Relaxed structures from a DFT study of Zn on Mo's site in free-standing monolayer 2H-MoSe2

They can include metastable forms and reference structures, such as a clean host or a free molecule. Learned potentials proposed many of the starting structures, and made any amorphous part.

A slab (Mo35Se72Zn, charge -1, net moment 3 μB), relaxed in HSE06:
108
Lattice="19.6876 0 0 -9.8438 17.05 0 0 0 19" pbc="T T F"
Se 0.001 2.01 7.84
Se -1.649 4.795 7.834
Se 1.649 4.796 7.833
Se -3.283 7.593 7.847
Se 0 7.601 7.849
Se 3.283 7.593 7.847
Se -4.909 10.41 7.847
Se -1.636 10.422 7.846
Se 1.636 10.422 7.846
Se 4.91 10.41 7.846
Se -6.514 13.223 7.832
Se -3.261 13.249 7.849
Se 3.261 13.249 7.848
Se 6.515 13.223 7.833
Se 0 13.256 7.846
Se -8.1 16.043 7.835
Se 8.101 16.044 7.839
Se -4.865 16.08 7.833
Se -1.626 16.097 7.847
Se 1.626 16.097 7.847
Se 4.866 16.08 7.833
Se 3.263 1.884 7.873
Se 6.564 1.893 7.852
Se 9.844 1.895 7.851
Se 13.124 1.893 7.852
Se 16.426 1.884 7.874
Se 4.921 4.738 7.851
Se 8.203 4.736 7.852
Se 11.485 4.736 7.852
Se 14.767 4.738 7.852
Se 6.563 7.577 7.851
Se 9.844 7.578 7.852
Se 13.125 7.577 7.851
Se 8.201 10.419 7.851
Se 11.487 10.419 7.851
Se 9.844 13.282 7.872
Zn -0.001 0 9.489
Mo 4.926 2.844 9.5
Mo 8.205 2.84 9.501
Mo 11.483 2.84 9.501
Mo 14.762 2.844 9.5
Mo -1.652 2.95 9.501
Mo 1.652 2.951 9.501
Mo -3.287 5.712 9.501
Mo 0 5.718 9.501
Mo 3.287 5.712 9.501
Mo 6.562 5.685 9.501
Mo 9.844 5.683 9.501
Mo 13.126 5.685 9.501
Mo -4.92 8.526 9.501
Mo -1.641 8.538 9.501
Mo 1.642 8.538 9.501
Mo 4.92 8.526 9.501
Mo 8.202 8.524 9.5
Mo 11.486 8.524 9.5
Mo -6.54 11.348 9.5
Mo 6.541 11.347 9.5
Mo -3.27 11.359 9.501
Mo 0 11.367 9.501
Mo 3.271 11.359 9.501
Mo 9.844 11.362 9.5
Mo -8.114 14.144 9.498
Mo 8.115 14.144 9.499
Mo -4.892 14.191 9.5
Mo -1.629 14.203 9.501
Mo 1.629 14.202 9.501
Mo 4.892 14.191 9.5
Mo -6.463 17.005 9.498
Mo -3.254 17.04 9.5
Mo 0 17.048 9.501
Mo 3.254 17.04 9.5
Mo 6.462 17.006 9.5
Se 3.263 1.883 11.126
Se 6.564 1.893 11.149
Se 13.124 1.893 11.149
Se 16.426 1.883 11.127
Se 4.921 4.738 11.15
Se 8.203 4.736 11.149
Se 11.485 4.736 11.149
Se 14.767 4.737 11.15
Se 9.844 7.578 11.149
Se 8.202 10.419 11.149
Se 11.486 10.419 11.149
Se 9.845 13.283 11.125
Se 9.844 1.895 11.15
Se 0 2.009 11.158
Se -1.649 4.795 11.167
Se 1.65 4.795 11.168
Se -3.283 7.593 11.155
Se 0 7.601 11.153
Se 3.283 7.593 11.155
Se 6.563 7.577 11.15
Se 13.125 7.577 11.15
Se -4.91 10.41 11.155
Se -1.636 10.422 11.155
Se 1.636 10.422 11.155
Se 4.91 10.41 11.154
Se -6.516 13.224 11.167
Se -3.261 13.249 11.152
Se 3.261 13.249 11.152
Se 6.516 13.224 11.166
Se 0 13.256 11.155
Se -8.107 16.047 11.154
Se 8.105 16.046 11.156
Se -4.867 16.081 11.167
Se -1.627 16.097 11.155
Se 1.627 16.097 11.154
Se 4.866 16.08 11.167

A slab (Mo35Se72Zn, charge -1, net moment 1 μB), relaxed in HSE06:
108
Lattice="19.6876 0 0 -9.8438 17.05 0 0 0 19" pbc="T T F"
Se 0 2.007 7.844
Se -1.649 4.793 7.836
Se 1.649 4.796 7.833
Se -3.283 7.592 7.846
Se 0 7.601 7.848
Se 3.283 7.593 7.846
Se -4.909 10.409 7.846
Se -1.635 10.421 7.845
Se 1.636 10.422 7.846
Se 4.909 10.41 7.846
Se -6.513 13.222 7.833
Se -3.259 13.248 7.847
Se 3.261 13.25 7.848
Se 6.515 13.224 7.833
Se 0.001 13.255 7.845
Se -8.092 16.038 7.834
Se 8.104 16.045 7.842
Se -4.864 16.08 7.833
Se -1.625 16.097 7.846
Se 1.627 16.097 7.846
Se 4.868 16.082 7.835
Se 3.262 1.883 7.873
Se 6.563 1.893 7.851
Se 9.844 1.895 7.85
Se 13.123 1.893 7.851
Se 16.421 1.886 7.87
Se 4.921 4.738 7.85
Se 8.202 4.736 7.851
Se 11.484 4.736 7.851
Se 14.765 4.738 7.851
Se 6.563 7.578 7.85
Se 9.843 7.578 7.851
Se 13.124 7.577 7.85
Se 8.201 10.419 7.85
Se 11.486 10.419 7.851
Se 9.844 13.283 7.872
Mo 4.925 2.844 9.499
Mo 8.204 2.841 9.5
Mo 11.482 2.841 9.5
Mo 14.761 2.844 9.501
Mo -1.659 2.945 9.501
Mo 1.651 2.951 9.5
Mo -3.288 5.712 9.5
Mo 0 5.718 9.5
Mo 3.287 5.712 9.5
Mo 6.562 5.685 9.5
Mo 9.843 5.684 9.5
Mo 13.124 5.685 9.5
Mo -4.92 8.525 9.5
Mo -1.642 8.537 9.5
Mo 1.641 8.538 9.5
Mo 4.92 8.526 9.5
Mo 8.201 8.525 9.5
Mo 11.486 8.524 9.5
Mo -6.54 11.346 9.499
Mo 6.54 11.347 9.5
Mo -3.27 11.358 9.5
Mo 0.001 11.366 9.5
Mo 3.271 11.359 9.5
Mo 9.843 11.363 9.499
Mo -8.114 14.142 9.498
Mo 8.114 14.144 9.5
Mo -4.889 14.189 9.499
Mo -1.628 14.202 9.5
Mo 1.629 14.203 9.5
Mo 4.892 14.19 9.5
Zn -9.834 17.044 9.496
Mo -6.461 17.005 9.498
Mo -3.252 17.04 9.5
Mo 0.001 17.048 9.5
Mo 3.253 17.041 9.5
Mo 6.464 17.014 9.5
Se 3.262 1.882 11.126
Se 6.563 1.893 11.148
Se 9.843 1.895 11.149
Se 13.122 1.893 11.149
Se 16.421 1.886 11.131
Se 4.921 4.738 11.149
Se 8.202 4.736 11.148
Se 11.483 4.737 11.149
Se 14.765 4.739 11.149
Se 6.563 7.578 11.149
Se 9.843 7.578 11.148
Se 13.124 7.578 11.149
Se 8.201 10.42 11.149
Se 11.486 10.419 11.148
Se 9.845 13.284 11.126
Se 0 2.009 11.158
Se -1.649 4.793 11.165
Se 1.649 4.796 11.167
Se -3.283 7.593 11.154
Se 0 7.601 11.152
Se 3.283 7.593 11.154
Se -4.909 10.409 11.154
Se -1.636 10.422 11.154
Se 1.636 10.422 11.154
Se 4.91 10.41 11.154
Se -6.514 13.223 11.165
Se -3.26 13.248 11.152
Se 3.261 13.249 11.152
Se 6.515 13.224 11.166
Se 0.001 13.255 11.154
Se -8.096 16.041 11.158
Se 8.105 16.046 11.156
Se -4.865 16.08 11.165
Se -1.626 16.096 11.154
Se 1.627 16.097 11.154
Se 4.868 16.081 11.165

A slab (Mo35Se72Zn, charge -1, net moment 1 μB), relaxed in HSE06:
108
Lattice="19.6876 0 0 -9.8438 17.05 0 0 0 19" pbc="T T F"
Se 0.001 2.019 7.839
Se -1.649 4.797 7.835
Se 1.649 4.797 7.835
Se -3.283 7.594 7.847
Se 0 7.603 7.848
Se 3.283 7.594 7.846
Se -4.91 10.41 7.846
Se -1.636 10.422 7.846
Se 1.636 10.422 7.846
Se 4.91 10.41 7.846
Se -6.517 13.224 7.835
Se -3.261 13.249 7.848
Se 3.261 13.249 7.849
Se 6.517 13.224 7.836
Se 0 13.256 7.846
Se -8.102 16.043 7.839
Se 8.103 16.045 7.841
Se -4.866 16.08 7.833
Se -1.626 16.096 7.846
Se 1.626 16.096 7.847
Se 4.866 16.08 7.834
Se 3.261 1.884 7.873
Se 6.564 1.892 7.851
Se 9.844 1.894 7.851
Se 13.124 1.892 7.852
Se 16.427 1.883 7.874
Se 4.921 4.737 7.851
Se 8.203 4.735 7.852
Se 11.485 4.735 7.852
Se 14.767 4.737 7.852
Se 6.563 7.576 7.851
Se 9.844 7.576 7.852
Se 13.125 7.576 7.851
Se 8.201 10.417 7.851
Se 11.486 10.417 7.851
Se 9.844 13.278 7.869
Zn -0.003 0.012 9.494
Mo 4.926 2.843 9.5
Mo 8.205 2.84 9.5
Mo 11.483 2.84 9.501
Mo 14.763 2.843 9.501
Mo -1.653 2.951 9.501
Mo 1.653 2.951 9.501
Mo -3.287 5.713 9.501
Mo 0 5.721 9.5
Mo 3.288 5.713 9.5
Mo 6.562 5.684 9.5
Mo 9.844 5.682 9.5
Mo 13.126 5.684 9.501
Mo -4.92 8.526 9.5
Mo -1.642 8.539 9.5
Mo 1.642 8.539 9.5
Mo 4.92 8.526 9.5
Mo 8.202 8.523 9.5
Mo 11.486 8.523 9.5
Mo -6.541 11.346 9.5
Mo 6.541 11.346 9.5
Mo -3.271 11.359 9.5
Mo 0 11.367 9.5
Mo 3.271 11.359 9.5
Mo 9.843 11.361 9.5
Mo -8.123 14.14 9.499
Mo 8.123 14.14 9.5
Mo -4.892 14.191 9.5
Mo -1.629 14.202 9.5
Mo 1.629 14.202 9.501
Mo 4.892 14.191 9.501
Mo -6.463 17.005 9.499
Mo -3.253 17.04 9.5
Mo 0 17.047 9.501
Mo 3.253 17.04 9.501
Mo 6.463 17.004 9.501
Se 3.262 1.884 11.127
Se 6.563 1.892 11.149
Se 13.124 1.892 11.15
Se 16.427 1.883 11.128
Se 4.921 4.737 11.149
Se 8.203 4.735 11.149
Se 11.485 4.735 11.149
Se 14.767 4.737 11.15
Se 6.563 7.576 11.15
Se 9.844 7.576 11.149
Se 13.125 7.577 11.15
Se 8.201 10.417 11.149
Se 11.486 10.417 11.149
Se 9.845 13.278 11.13
Se 9.844 1.894 11.15
Se 0.001 2.02 11.162
Se -1.649 4.797 11.167
Se 1.65 4.797 11.166
Se -3.283 7.594 11.154
Se 0 7.603 11.153
Se 3.284 7.593 11.154
Se -4.91 10.41 11.155
Se -1.636 10.423 11.155
Se 1.636 10.422 11.155
Se 4.91 10.41 11.155
Se -6.518 13.225 11.164
Se -3.262 13.249 11.152
Se 3.261 13.249 11.153
Se 6.518 13.225 11.165
Se 0 13.256 11.155
Se -8.107 16.047 11.154
Se 8.105 16.046 11.157
Se -4.867 16.08 11.167
Se -1.627 16.096 11.154
Se 1.626 16.096 11.155
Se 4.866 16.08 11.167

A slab (Mo35Se72Zn, charge -2, net moment 2 μB), relaxed in r2SCAN+rVV10:
108
Lattice="19.822 0 0 -9.911 17.1663 0 0 0 19" pbc="T T F"
Se 3.324 1.919 7.84
Se 6.623 1.908 7.845
Se 9.92 1.907 7.844
Se 13.226 1.901 7.845
Se 0.015 1.985 7.844
Se -1.648 4.818 7.824
Se 1.669 4.8 7.835
Se 4.964 4.78 7.845
Se 8.268 4.773 7.844
Se 11.573 4.768 7.846
Se 14.879 4.762 7.845
Se -3.3 7.64 7.84
Se 0.004 7.644 7.841
Se 3.304 7.641 7.836
Se 6.612 7.637 7.844
Se 9.917 7.637 7.846
Se 13.22 7.632 7.844
Se -4.944 10.487 7.84
Se -1.65 10.491 7.838
Se 1.642 10.488 7.838
Se 4.938 10.478 7.838
Se 8.26 10.502 7.845
Se 11.564 10.503 7.844
Se -6.562 13.329 7.824
Se -3.288 13.347 7.842
Se -0.006 13.343 7.838
Se 3.272 13.333 7.839
Se 6.544 13.307 7.82
Se 8.144 16.146 7.842
Se -8.182 16.184 7.841
Se -4.918 16.21 7.835
Se -1.641 16.206 7.836
Se 1.633 16.202 7.839
Se 4.886 16.178 7.82
Se 16.564 1.882 7.876
Se 9.912 13.402 7.875
Mo 3.393 0.028 9.497
Mo 1.722 2.923 9.498
Mo 4.973 2.871 9.498
Mo 8.274 2.864 9.499
Mo 11.573 2.858 9.499
Mo 14.877 2.855 9.5
Mo -1.623 2.964 9.5
Mo -3.298 5.743 9.499
Mo 0.003 5.747 9.499
Mo 6.618 5.732 9.499
Mo 9.92 5.726 9.499
Mo 13.226 5.724 9.499
Mo 3.309 5.755 9.499
Mo -4.95 8.586 9.499
Mo -1.649 8.594 9.499
Mo 1.654 8.593 9.499
Mo 4.95 8.583 9.499
Mo 8.262 8.593 9.499
Mo 11.57 8.591 9.499
Mo -6.586 11.437 9.499
Mo -3.292 11.441 9.499
Mo -0.004 11.441 9.499
Mo 3.286 11.432 9.499
Mo 6.578 11.424 9.499
Mo 9.912 11.455 9.499
Mo 8.14 14.235 9.5
Mo -8.155 14.278 9.498
Mo -4.931 14.295 9.499
Mo -1.642 14.301 9.499
Mo 1.633 14.295 9.499
Mo 4.91 14.278 9.5
Mo 3.272 17.15 9.5
Mo 6.487 17.096 9.501
Mo -3.272 17.153 9.499
Mo -0.002 17.161 9.499
Zn 9.896 17.157 9.495
Se 16.564 1.882 11.124
Se 9.913 13.402 11.124
Se 3.324 1.918 11.156
Se 6.622 1.908 11.152
Se 9.92 1.907 11.154
Se 13.226 1.901 11.154
Se 0.015 1.984 11.153
Se -1.648 4.818 11.175
Se 1.669 4.8 11.162
Se 4.964 4.78 11.152
Se 8.268 4.773 11.154
Se 11.573 4.769 11.153
Se 14.879 4.762 11.154
Se -3.3 7.64 11.158
Se 0.004 7.644 11.157
Se 3.304 7.641 11.162
Se 6.612 7.636 11.154
Se 9.917 7.637 11.153
Se 13.22 7.632 11.155
Se -4.944 10.487 11.158
Se -1.65 10.491 11.161
Se 1.642 10.488 11.161
Se 4.938 10.478 11.16
Se 8.26 10.502 11.154
Se 11.564 10.503 11.154
Se -6.562 13.33 11.174
Se -3.288 13.347 11.157
Se -0.006 13.343 11.161
Se 3.272 13.332 11.16
Se 6.544 13.307 11.179
Se 8.145 16.146 11.158
Se -8.187 16.187 11.151
Se -4.919 16.211 11.162
Se -1.641 16.206 11.162
Se 1.632 16.202 11.16
Se 4.885 16.178 11.18

A slab (Mo35Se72Zn, charge -2), relaxed in r2SCAN+rVV10:
108
Lattice="19.822 0 0 -9.911 17.1663 0 0 0 19" pbc="T T F"
Se 3.315 1.918 7.841
Se 6.619 1.902 7.846
Se 9.921 1.902 7.846
Se 13.238 1.896 7.848
Se 0.01 2.027 7.829
Se -1.648 4.843 7.816
Se 1.665 4.815 7.831
Se 4.959 4.775 7.849
Se 8.266 4.765 7.847
Se 11.577 4.76 7.849
Se 14.888 4.753 7.848
Se -3.304 7.649 7.844
Se 3.304 7.646 7.839
Se 6.608 7.628 7.846
Se 9.917 7.624 7.847
Se 13.223 7.622 7.846
Se 0.003 7.658 7.843
Se -4.951 10.494 7.84
Se -1.656 10.502 7.841
Se 1.641 10.496 7.841
Se 4.941 10.481 7.839
Se 8.255 10.483 7.849
Se 11.572 10.482 7.846
Se -6.607 13.345 7.837
Se -0.012 13.349 7.841
Se 3.28 13.334 7.843
Se 6.573 13.315 7.832
Se 9.907 13.335 7.841
Se -3.31 13.355 7.847
Se 8.16 16.143 7.828
Se -4.951 16.215 7.837
Se -1.653 16.206 7.84
Se 1.634 16.202 7.844
Se 4.892 16.171 7.816
Se 16.593 1.864 7.891
Se -8.273 16.22 7.854
Mo 3.343 0.017 9.498
Zn 19.701 0.071 9.485
Mo 11.579 2.849 9.501
Mo 14.893 2.845 9.501
Mo 1.736 2.945 9.498
Mo 4.97 2.861 9.5
Mo 8.271 2.857 9.501
Mo -1.6 3.004 9.5
Mo -3.295 5.748 9.501
Mo 6.614 5.724 9.501
Mo 9.921 5.716 9.501
Mo 13.232 5.713 9.501
Mo 0 5.761 9.5
Mo 3.304 5.757 9.5
Mo -4.953 8.591 9.501
Mo -1.652 8.604 9.501
Mo 1.654 8.6 9.501
Mo 4.951 8.585 9.501
Mo 8.26 8.576 9.501
Mo 11.571 8.574 9.501
Mo -6.591 11.439 9.501
Mo -3.304 11.446 9.501
Mo -0.008 11.448 9.501
Mo 3.289 11.433 9.501
Mo 6.577 11.425 9.501
Mo 9.917 11.431 9.5
Mo 8.228 14.189 9.498
Mo -4.961 14.308 9.5
Mo -1.654 14.303 9.501
Mo 1.633 14.294 9.501
Mo 4.921 14.285 9.5
Mo 11.567 14.261 9.498
Mo 6.509 17.049 9.499
Mo 3.285 17.144 9.501
Mo -3.291 17.154 9.5
Mo -0.006 17.159 9.501
Se 16.594 1.863 11.108
Se -8.28 16.224 11.136
Se 3.313 1.917 11.156
Se 6.617 1.902 11.155
Se 9.921 1.902 11.156
Se 13.239 1.896 11.154
Se 0.01 2.022 11.163
Se -1.647 4.842 11.184
Se 1.665 4.812 11.168
Se 4.958 4.774 11.152
Se 8.266 4.765 11.156
Se 11.577 4.76 11.154
Se 14.888 4.752 11.154
Se -3.303 7.649 11.159
Se 3.304 7.645 11.163
Se 6.608 7.628 11.156
Se 9.917 7.624 11.156
Se 13.223 7.622 11.157
Se 0.003 7.657 11.159
Se -4.952 10.495 11.162
Se -1.656 10.501 11.162
Se 1.642 10.496 11.162
Se 4.941 10.482 11.163
Se 8.255 10.484 11.152
Se 11.572 10.484 11.155
Se -6.609 13.347 11.162
Se -0.012 13.349 11.162
Se 3.281 13.334 11.159
Se 6.575 13.317 11.168
Se 9.907 13.338 11.156
Se -3.312 13.356 11.155
Se 8.165 16.146 11.162
Se -4.953 16.215 11.162
Se -1.654 16.206 11.162
Se 1.635 16.202 11.159
Se 4.894 16.171 11.184

A slab (Mo35Se72Zn, charge -2, net moment 4 μB), relaxed in r2SCAN+rVV10:
108
Lattice="19.822 0 0 -9.911 17.1663 0 0 0 19" pbc="T T F"
Se 6.601 1.903 7.846
Se 9.911 1.907 7.845
Se 13.222 1.903 7.847
Se 0 2.017 7.846
Se 1.657 4.848 7.815
Se 4.949 4.765 7.847
Se 8.257 4.767 7.847
Se 11.566 4.767 7.848
Se 14.874 4.765 7.847
Se -1.657 4.85 7.814
Se -3.305 7.648 7.841
Se 3.306 7.648 7.841
Se 6.607 7.629 7.845
Se 9.911 7.632 7.848
Se 13.215 7.629 7.845
Se 0.001 7.665 7.841
Se -4.939 10.479 7.84
Se -1.644 10.494 7.837
Se 1.646 10.494 7.838
Se 4.941 10.479 7.841
Se 8.259 10.498 7.846
Se 11.564 10.498 7.846
Se -6.538 13.305 7.812
Se -3.272 13.333 7.84
Se 0.001 13.343 7.837
Se 3.274 13.334 7.841
Se 6.54 13.306 7.814
Se -8.161 16.155 7.842
Se -4.882 16.176 7.814
Se -1.634 16.204 7.84
Se 1.635 16.204 7.84
Se 4.883 16.176 7.814
Se 8.165 16.158 7.845
Se 3.262 1.883 7.884
Se 16.561 1.883 7.886
Se 9.911 13.4 7.884
Zn 0.001 0 9.492
Mo 4.954 2.86 9.5
Mo 8.258 2.857 9.501
Mo 11.565 2.857 9.501
Mo 14.868 2.86 9.501
Mo -1.64 3.016 9.501
Mo 1.64 3.012 9.5
Mo 6.604 5.722 9.501
Mo 9.911 5.722 9.501
Mo 13.219 5.723 9.501
Mo -3.304 5.756 9.501
Mo 0 5.775 9.501
Mo 3.304 5.755 9.501
Mo -4.952 8.585 9.501
Mo -1.652 8.603 9.501
Mo 1.653 8.603 9.501
Mo 4.953 8.585 9.501
Mo 8.257 8.586 9.501
Mo 11.566 8.586 9.501
Mo -6.578 11.427 9.5
Mo -3.286 11.433 9.5
Mo 0 11.444 9.501
Mo 3.288 11.433 9.501
Mo 6.579 11.427 9.5
Mo 9.911 11.445 9.5
Mo -8.119 14.238 9.498
Mo 8.122 14.239 9.5
Mo -4.909 14.278 9.499
Mo -1.634 14.296 9.5
Mo 1.635 14.296 9.501
Mo 4.91 14.279 9.5
Mo -6.481 17.08 9.498
Mo -3.274 17.15 9.5
Mo 3.275 17.15 9.5
Mo 6.481 17.079 9.5
Mo 0 17.162 9.501
Se 3.262 1.882 11.115
Se 16.561 1.883 11.116
Se 9.912 13.401 11.114
Se -8.167 16.159 11.148
Se 6.601 1.902 11.154
Se 9.911 1.907 11.156
Se 13.222 1.902 11.155
Se 0 2.015 11.152
Se -1.657 4.85 11.188
Se 1.657 4.848 11.186
Se 4.949 4.764 11.155
Se 8.257 4.767 11.154
Se 11.566 4.767 11.154
Se 14.874 4.765 11.155
Se -3.305 7.648 11.161
Se 3.306 7.648 11.161
Se 6.608 7.629 11.157
Se 9.911 7.632 11.154
Se 13.215 7.63 11.157
Se 0 7.664 11.161
Se -4.94 10.48 11.161
Se -1.645 10.494 11.164
Se 1.646 10.494 11.164
Se 4.941 10.48 11.161
Se 8.259 10.498 11.154
Se 11.564 10.498 11.154
Se -6.539 13.307 11.186
Se -3.273 13.334 11.16
Se 0 13.344 11.164
Se 3.274 13.334 11.161
Se 6.541 13.307 11.186
Se -4.884 16.176 11.185
Se -1.635 16.204 11.161
Se 1.635 16.205 11.161
Se 4.884 16.176 11.187
Se 8.167 16.159 11.152

A slab (Mo35Se72Zn, charge -2, net moment 2 μB), relaxed in HSE06:
108
Lattice="19.6876 0 0 -9.8438 17.05 0 0 0 19" pbc="T T F"
Se 0.006 1.993 7.847
Se -1.642 4.799 7.826
Se 1.655 4.782 7.838
Se -3.282 7.592 7.849
Se 0.002 7.598 7.849
Se 3.282 7.593 7.844
Se -4.911 10.414 7.848
Se -1.639 10.421 7.845
Se 1.631 10.419 7.846
Se 4.905 10.408 7.846
Se -6.517 13.233 7.836
Se 3.249 13.241 7.847
Se 6.503 13.22 7.831
Se -3.264 13.252 7.849
Se -0.006 13.252 7.846
Se 8.074 16.04 7.846
Se -8.112 16.062 7.848
Se -4.87 16.09 7.836
Se -1.627 16.093 7.844
Se 1.618 16.091 7.846
Se 4.841 16.064 7.821
Se 3.291 1.898 7.859
Se 6.574 1.891 7.854
Se 9.849 1.893 7.852
Se 13.131 1.887 7.853
Se 16.448 1.87 7.89
Se 4.926 4.744 7.854
Se 8.207 4.738 7.853
Se 11.49 4.735 7.854
Se 14.774 4.731 7.853
Se 6.565 7.582 7.852
Se 9.846 7.582 7.853
Se 13.127 7.579 7.852
Se 8.202 10.427 7.853
Se 11.485 10.427 7.853
Se 9.847 13.3 7.878
Mo 4.938 2.848 9.5
Mo 8.214 2.843 9.5
Mo 11.49 2.837 9.5
Mo 14.768 2.838 9.5
Mo 1.696 2.931 9.5
Mo -1.621 2.968 9.5
Mo -3.28 5.709 9.5
Mo -0.001 5.717 9.5
Mo 3.285 5.72 9.5
Mo 6.569 5.691 9.5
Mo 9.848 5.686 9.5
Mo 13.132 5.685 9.5
Mo -4.92 8.528 9.5
Mo -1.64 8.539 9.5
Mo 1.642 8.538 9.5
Mo 4.917 8.527 9.5
Mo 8.204 8.531 9.5
Mo 11.489 8.528 9.5
Mo 6.534 11.346 9.5
Mo -6.541 11.354 9.5
Mo -3.27 11.361 9.5
Mo -0.004 11.364 9.5
Mo 3.264 11.355 9.5
Mo 9.844 11.372 9.5
Mo 8.097 14.136 9.5
Mo -8.108 14.17 9.5
Mo -4.892 14.192 9.5
Mo -1.63 14.202 9.5
Mo 1.621 14.196 9.5
Mo 4.873 14.183 9.5
Mo -6.456 17.045 9.5
Mo -3.245 17.033 9.5
Mo -0.003 17.043 9.5
Mo 3.244 17.031 9.5
Mo 6.424 16.969 9.5
Zn 9.834 17.046 9.499
Se 3.29 1.898 11.141
Se 6.574 1.891 11.146
Se 9.849 1.893 11.148
Se 13.131 1.887 11.147
Se 16.448 1.87 11.11
Se 4.925 4.744 11.146
Se 8.207 4.738 11.148
Se 11.49 4.735 11.146
Se 14.774 4.731 11.147
Se 6.565 7.582 11.148
Se 9.846 7.582 11.147
Se 13.127 7.579 11.149
Se 8.202 10.427 11.148
Se 11.485 10.427 11.148
Se 9.847 13.3 11.122
Se 0.006 1.993 11.153
Se -1.642 4.799 11.173
Se 1.655 4.782 11.162
Se -3.281 7.592 11.152
Se 0.002 7.598 11.151
Se 3.282 7.593 11.156
Se -4.911 10.414 11.153
Se -1.638 10.421 11.155
Se 1.631 10.419 11.155
Se 4.905 10.408 11.154
Se -6.517 13.233 11.165
Se 3.25 13.241 11.153
Se 6.503 13.22 11.169
Se -3.264 13.252 11.152
Se -0.006 13.252 11.155
Se 8.074 16.04 11.154
Se -8.112 16.062 11.151
Se -4.871 16.09 11.164
Se -1.627 16.093 11.157
Se 1.618 16.091 11.154
Se 4.841 16.064 11.179

A slab (Mo35Se72Zn, charge -2, net moment 4 μB), relaxed in HSE06:
108
Lattice="19.6876 0 0 -9.8438 17.05 0 0 0 19" pbc="T T F"
Se -1.648 4.826 7.818
Se 1.646 4.825 7.819
Se -3.284 7.598 7.847
Se 0 7.617 7.847
Se 3.283 7.598 7.847
Se -4.905 10.407 7.846
Se -1.633 10.423 7.843
Se 1.633 10.423 7.844
Se 4.905 10.407 7.847
Se -6.488 13.21 7.817
Se -3.247 13.241 7.846
Se 3.247 13.242 7.847
Se 6.488 13.211 7.819
Se 0 13.253 7.843
Se -8.088 16.036 7.844
Se -4.84 16.063 7.817
Se -1.622 16.094 7.847
Se 1.621 16.094 7.847
Se 4.84 16.063 7.818
Se 3.238 1.87 7.895
Se 6.557 1.889 7.853
Se 9.843 1.894 7.851
Se 13.13 1.89 7.854
Se 16.447 1.871 7.897
Se -0.002 2.021 7.852
Se 4.915 4.734 7.853
Se 8.2 4.735 7.854
Se 11.486 4.735 7.854
Se 14.772 4.734 7.854
Se 6.562 7.578 7.851
Se 9.843 7.58 7.854
Se 13.125 7.578 7.851
Se 8.201 10.426 7.853
Se 11.486 10.426 7.853
Se 9.843 13.309 7.895
Se 8.093 16.04 7.852
Zn 0.005 -0.001 9.492
Mo 4.923 2.842 9.499
Mo 8.202 2.837 9.5
Mo 11.484 2.838 9.5
Mo 14.762 2.843 9.501
Mo -1.631 3.01 9.501
Mo 1.629 3.007 9.5
Mo -3.284 5.72 9.501
Mo -0.001 5.743 9.5
Mo 3.282 5.72 9.5
Mo 6.558 5.685 9.5
Mo 9.843 5.683 9.5
Mo 13.128 5.685 9.5
Mo -4.92 8.527 9.5
Mo -1.642 8.546 9.5
Mo 1.641 8.546 9.5
Mo 4.919 8.526 9.5
Mo 8.199 8.527 9.5
Mo 11.487 8.527 9.5
Mo -6.532 11.346 9.5
Mo 6.531 11.347 9.5
Mo -3.263 11.355 9.5
Mo 0 11.367 9.5
Mo 3.263 11.355 9.5
Mo 9.844 11.364 9.499
Mo -8.054 14.134 9.498
Mo 8.055 14.134 9.5
Mo -4.87 14.178 9.499
Mo -1.622 14.198 9.5
Mo 1.621 14.198 9.5
Mo 4.87 14.179 9.501
Mo -6.423 16.956 9.498
Mo -3.249 17.033 9.5
Mo -0.001 17.047 9.5
Mo 3.248 17.033 9.501
Mo 6.422 16.958 9.501
Se 3.239 1.868 11.103
Se 6.557 1.889 11.146
Se 9.843 1.894 11.149
Se 13.129 1.89 11.147
Se 16.447 1.871 11.105
Se -0.001 2.021 11.148
Se 4.915 4.733 11.146
Se 8.2 4.735 11.146
Se 11.486 4.735 11.146
Se 14.771 4.734 11.147
Se 6.562 7.578 11.149
Se 9.843 7.58 11.146
Se 13.124 7.578 11.149
Se 8.202 10.426 11.146
Se 11.485 10.426 11.146
Se 9.844 13.31 11.103
Se -8.094 16.04 11.146
Se 8.095 16.041 11.145
Se -1.648 4.827 11.183
Se 1.646 4.825 11.182
Se -3.284 7.599 11.154
Se 0 7.617 11.154
Se 3.283 7.598 11.153
Se -4.906 10.407 11.153
Se -1.634 10.424 11.157
Se 1.633 10.423 11.157
Se 4.905 10.407 11.153
Se -6.489 13.211 11.181
Se -3.248 13.242 11.153
Se 3.247 13.241 11.154
Se 6.489 13.212 11.182
Se 0 13.253 11.157
Se -4.842 16.063 11.181
Se -1.622 16.094 11.153
Se 1.621 16.094 11.154
Se 4.84 16.063 11.183
